Relaxed structures: P63/mmc Mg(0001) on P6/mmm ZrB2(0001)

1 cell of Mg(0001) on 1 of ZrB2(0001), with [2-1-10] along [11-20]; the film is strained by +0.7% and +0.7% in the plane and −0.2% along its normal. The learned potential PET-MAD placed the film on the substrate, for up to three pairs of terminations. DFT then relaxed up to 6 Å on each side of the interface, with the rest of the substrate held and the rest of the film rigid, and the same atoms of each slab alone.

The interface (8 B, 5 Mg and 4 Zr atoms), relaxed in r2SCAN+rVV10:
17
Lattice="3.1646 0 0 -1.5823 2.7406 0 0 0 38.4" pbc="T T F"
Zr 3.162 0.001 7.044
B 1.581 0.912 8.749
B -0.002 1.824 8.749
Zr 1.581 2.74 10.558
B 1.582 0.913 12.314
B 0 1.827 12.314
Zr 0 0 14.087
B 0 1.827 15.849
B 1.581 0.914 15.85
Zr 3.163 0.001 17.615
B 1.58 0.914 19.394
B -0.001 1.827 19.387
Mg -1.579 2.737 21.09
Mg 1.616 0.888 23.69
Mg -1.547 2.711 26.247
Mg 1.619 0.883 28.836
Mg -1.547 2.712 31.444

The slab of P6/mmm ZrB2(0001) alone (8 B and 4 Zr atoms), relaxed in r2SCAN+rVV10:
12
Lattice="3.1646 0 0 -1.5823 2.7406 0 0 0 25.6" pbc="T T F"
Zr 3.162 0.001 6.678
B 1.581 0.912 8.383
B -0.002 1.824 8.383
Zr 1.581 2.74 10.192
B 1.582 0.913 11.948
B 0 1.827 11.948
Zr 0 0 13.721
B 1.581 0.915 15.498
B 0.003 1.826 15.498
Zr 0.001 0 17.302
B 0.005 1.825 18.949
B 1.579 0.916 18.951

The strained slab of P63/mmc Mg(0001) alone (5 Mg atoms), relaxed in r2SCAN+rVV10:
5
Lattice="3.1646 0 0 -1.5823 2.7406 0 0 0 24" pbc="T T F"
Mg 1.59 2.722 6.806
Mg 1.597 0.896 9.41
Mg -1.57 2.72 11.997
Mg 1.596 0.892 14.586
Mg -1.569 2.721 17.194

The interface (8 B, 5 Mg and 4 Zr atoms), relaxed in r2SCAN+rVV10:
17
Lattice="3.1646 0 0 -1.5823 2.7406 0 0 0 38.4" pbc="T T F"
B 1.582 0.911 6.611
B 0.002 1.825 6.611
Zr 1.582 2.739 8.245
B 1.582 0.913 10.033
B 0 1.826 10.033
Zr 0 0 11.798
B 1.582 0.913 13.571
B 0 1.827 13.571
Zr -1.58 2.74 15.342
B 1.585 0.913 17.121
B 0.004 1.826 17.116
Zr -1.578 2.74 18.834
Mg -0.011 1.838 21.474
Mg 3.151 0.021 24.037
Mg -0.024 1.854 26.592
Mg 3.142 0.026 29.181
Mg -0.024 1.855 31.789

The slab of P6/mmm ZrB2(0001) alone (8 B and 4 Zr atoms), relaxed in r2SCAN+rVV10:
12
Lattice="3.1646 0 0 -1.5823 2.7406 0 0 0 25.6" pbc="T T F"
B 1.582 0.911 6.69
B 0.002 1.825 6.69
Zr 1.582 2.739 8.324
B 1.582 0.913 10.112
B 0 1.826 10.112
Zr 0 0 11.877
B 1.582 0.913 13.65
B 0 1.827 13.65
Zr 0 0 15.424
B 1.58 0.915 17.201
B 0.003 1.826 17.201
Zr 0 0.001 18.898
